Relaxed crystal structures

Sr3GeN3 (R-3), relaxed in r2SCAN:
{"group": "R-3", "cell": {"a": 9.677, "c": 9.803}, "sites": [["Sr", "18f", 0.0504, 0.2801, 0.1723], ["Ge", "6c", 0, 0, 0.3698], ["N", "18f", 0.0408, 0.2051, 0.6927]]}
